Relaxed surfaces of Er3Ni4Ge4 (Immm)

Miller indices refer to the conventional cell with roughly a = 4.1 Å, b = 6.7 Å, c = 13.4 Å. A slab's termination, or an adsorbate's site, needn't be the most stable one. Unless it was free, the lattice is the bulk crystal's, which may come from another functional.

A (001) slab (6 Er, 8 Ge and 8 Ni atoms), relaxed in r2SCAN with the first 8 atoms held:
22
Lattice="4.0288 0 0 0 6.6495 0 0 0 26.8765" pbc="T T F"
Ge 2.014 3.325 11.401
Ni 0 2.024 11.926
Ni 0 4.625 11.926
Er 2.014 0 12.577
Ge 0 1.29 14.299
Er 2.014 3.325 14.299
Ge 0 5.36 14.299
Er 2.014 0 16.022
Ge 2.014 2.054 7.65
Ge 2.014 4.595 7.65
Er 0 0 7.694
Er 0 3.325 9.29
Ni 2.014 1.294 10.03
Ni 2.014 5.355 10.03
Ge 0 0 10.553
Ni 0 2.025 16.671
Ni 0 4.625 16.671
Ge 2.014 3.325 17.163
Ge 0 0 18.297
Ni 2.014 1.306 18.378
Ni 2.014 5.343 18.378
Er 0 3.325 19.146

A (121) slab (15 Er, 20 Ge and 20 Ni atoms), relaxed in r2SCAN:
55
Lattice="7.7111 0 0 -2.739 9.1881 0 0 0 26.7983" pbc="T T F"
Ge 5.26 1.274 8.037
Ge 1.549 2.538 7.979
Ni 1.968 8.272 7.976
Er 0.8 5.288 8.132
Ge 3.558 6.618 8.328
Er 0.113 0.032 8.437
Ni -0.675 2.809 8.486
Er 4.016 3.796 8.655
Ni -1.81 6.219 8.782
Ge -0.174 7.859 8.878
Ni 3.124 1.024 8.99
Ni 5.584 1.994 10.294
Ge 6.301 4.328 10.282
Ge 2.48 5.444 10.525
Er 2.064 8.338 10.579
Ni 0.104 6.185 10.714
Er 1.078 2.959 10.878
Ni -0.717 8.946 11.031
Ge 7.348 0.473 11.19
Er 5.008 6.714 11.228
Ge 3.537 1.592 11.438
Ni 4.2 3.964 11.571
Ni -1.03 4.916 12.683
Ge -0.392 7.279 12.853
Er 5.827 2.134 13.097
Ge 3.518 8.406 13.139
Ni 1.148 9.128 13.236
Er 2.105 5.927 13.399
Ni 3.062 2.727 13.562
Er 1.122 0.533 13.702
Ge 0.692 3.448 13.659
Ge 4.602 4.575 13.945
Ni 5.24 6.938 14.115
Ni 0.009 7.891 15.228
Ge 3.412 1.074 15.361
Ge -0.399 2.194 15.608
Er -0.798 5.141 15.571
Ni 4.927 2.909 15.768
Er 3.132 8.896 15.921
Ni 4.106 5.67 16.084
Er 2.146 3.517 16.219
Ge 1.73 6.41 16.274
Ni 1.365 0.672 16.504
Ge -2.091 7.526 16.516
Ni 3.825 1.642 17.808
Ge 4.384 3.995 17.92
Ni 6.02 5.635 18.016
Er 0.194 8.059 18.144
Ni 4.885 9.045 18.312
Er 6.836 2.635 18.361
Ge 0.652 5.236 18.47
Er 3.41 6.567 18.666
Ge 5.4 0.129 18.819
Ge 1.689 1.392 18.761
Ni 2.242 3.582 18.822

A (015) slab (15 Er, 20 Ge and 20 Ni atoms), relaxed in r2SCAN:
55
Lattice="4.0288 0 0 2.0144 17.908 0 0 0 26.6847" pbc="T T F"
Ge 2.014 16.533 7.664
Ni 2.014 10.307 7.968
Er 2.014 4.825 8.127
Ge 2.014 7.979 8.316
Er 2.014 0.527 8.432
Ge 4.029 11.496 8.456
Er 4.029 14.708 8.563
Ni 4.029 6.703 8.801
Ge 4.029 2.603 8.887
Ni 2.014 12.637 8.922
Ni 4.029 9.091 9.025
Ni 2.014 16.45 10.117
Ge 4.029 4.828 10.195
Er 2.014 10.574 10.529
Ge 2.014 14.175 10.692
Ni 4.029 12.717 10.753
Ni 4.029 0.94 11.017
Er 2.014 6.719 11.023
Er 2.014 2.949 11.123
Ge 4.029 17.467 11.101
Ge 4.029 8.685 11.567
Ni 4.029 15.125 11.645
Ni 4.029 4.665 12.624
Ge 4.029 11.066 12.605
Ge 4.029 2.321 13.045
Er 2.014 16.721 13.008
Ni 2.014 0.938 13.17
Er 2.014 12.955 13.342
Ni 4.029 7.064 13.515
Ge 2.014 5.681 13.64
Er 2.014 9.189 13.677
Ni 2.014 3.337 14.061
Ge 4.029 14.844 14.08
Ni 4.029 10.785 15.04
Ge 4.029 17.225 15.118
Er 4.029 5.053 15.562
Ge 4.029 8.443 15.584
Er 4.029 1.283 15.662
Ni 2.014 7.062 15.668
Ni 4.029 13.193 15.932
Ge 2.014 11.735 15.993
Er 2.014 15.336 16.156
Ge 2.014 3.174 16.49
Ni 2.014 9.46 16.567
Ni 4.029 16.819 17.66
Ge 2.014 5.399 17.798
Ni 2.014 13.273 17.763
Ni 2.014 1.299 17.883
Er 4.029 11.202 18.122
Ge 4.029 14.414 18.228
Er 4.029 7.475 18.253
Ge 4.029 0.023 18.368
Er 4.029 3.178 18.557
Ni 2.014 15.603 18.717
Ge 2.014 9.378 19.021

A (011) slab (6 Er, 8 Ge and 8 Ni atoms), relaxed in r2SCAN:
22
Lattice="4.0288 0 0 2.0144 7.4433 0 0 0 25.6766" pbc="T T F"
Er 2.014 4.432 7.706
Ge 4.029 6.432 7.853
Ni 2.014 1.283 8.21
Ge 4.029 2.583 8.672
Ni 4.029 4.718 9.712
Er 2.014 7.379 9.778
Ni 2.014 2.798 10.076
Ge 2.014 4.884 11.208
Ge 2.014 0.914 11.679
Ni 4.029 5.922 12.024
Er 4.029 3.027 12.094
Er 2.014 7.387 13.583
Ni 2.014 4.491 13.653
Ge 2.014 2.057 13.998
Ge 4.029 5.529 14.468
Ni 2.014 0.172 15.6
Er 4.029 3.034 15.898
Ni 2.014 5.696 15.965
Ge 4.029 0.388 17.004
Ni 2.014 1.688 17.467
Ge 2.014 3.981 17.823
Er 4.029 5.982 17.971

A (114) slab (15 Er, 20 Ge and 20 Ni atoms), relaxed in r2SCAN:
55
Lattice="7.7748 0 0 0.288 9.5833 0 0 0 26.8136" pbc="T T F"
Ge 0.968 7.535 8.091
Ge 0.085 1.856 8.295
Er 1.279 4.507 8.548
Ni 4.26 4.854 8.527
Er 2.692 0.058 8.606
Ni 6.191 3.49 8.724
Er 6.036 7.165 8.713
Ni 5.639 0.999 8.872
Ge 3.956 2.593 8.947
Ge 3.187 6.808 8.961
Ni 0.317 9.424 9.546
Ni 1.82 2.235 10.141
Ge 6.712 5.083 10.448
Ge 5.988 9.119 10.756
Ni 3.961 1.191 10.997
Er 6.812 2.164 11.028
Ni 3.813 8.047 11.027
Er 3.903 4.671 11.055
Er 1.07 7.052 11.053
Ge 1.783 0.139 11.33
Ge 1.129 4.167 11.454
Ni 6.031 7.011 11.971
Ni 7.729 9.321 12.505
Ge 4.588 2.608 12.914
Ge 3.877 6.676 13.088
Er 1.8 2.15 13.407
Er 6.72 4.593 13.405
Ni 1.726 5.519 13.435
Ni 2.162 8.364 13.378
Er 4.942 9.29 13.408
Ge 7.785 7.207 13.726
Ge 6.786 1.692 13.9
Ni 3.933 4.562 14.309
Ni 5.632 6.872 14.842
Ge 2.471 0.132 15.359
Ge 1.816 4.161 15.484
Er 4.562 2.136 15.785
Ni 7.414 3.108 15.816
Ni 7.849 5.836 15.786
Er 2.818 6.831 15.761
Er 7.759 9.212 15.758
Ge 5.674 4.764 16.058
Ge 4.95 8.8 16.365
Ni 1.779 2.065 16.672
Ni 3.571 4.459 17.267
Ge 7.418 1.707 17.867
Ni 5.736 3.301 17.942
Ge 0.701 7.075 17.853
Ni 5.184 0.809 18.09
Er 5.626 6.718 18.1
Er 0.907 4.242 18.208
Ni 7.402 9.029 18.286
Er 2.609 9.376 18.266
Ge 3.514 2.444 18.519
Ge 2.92 6.348 18.723
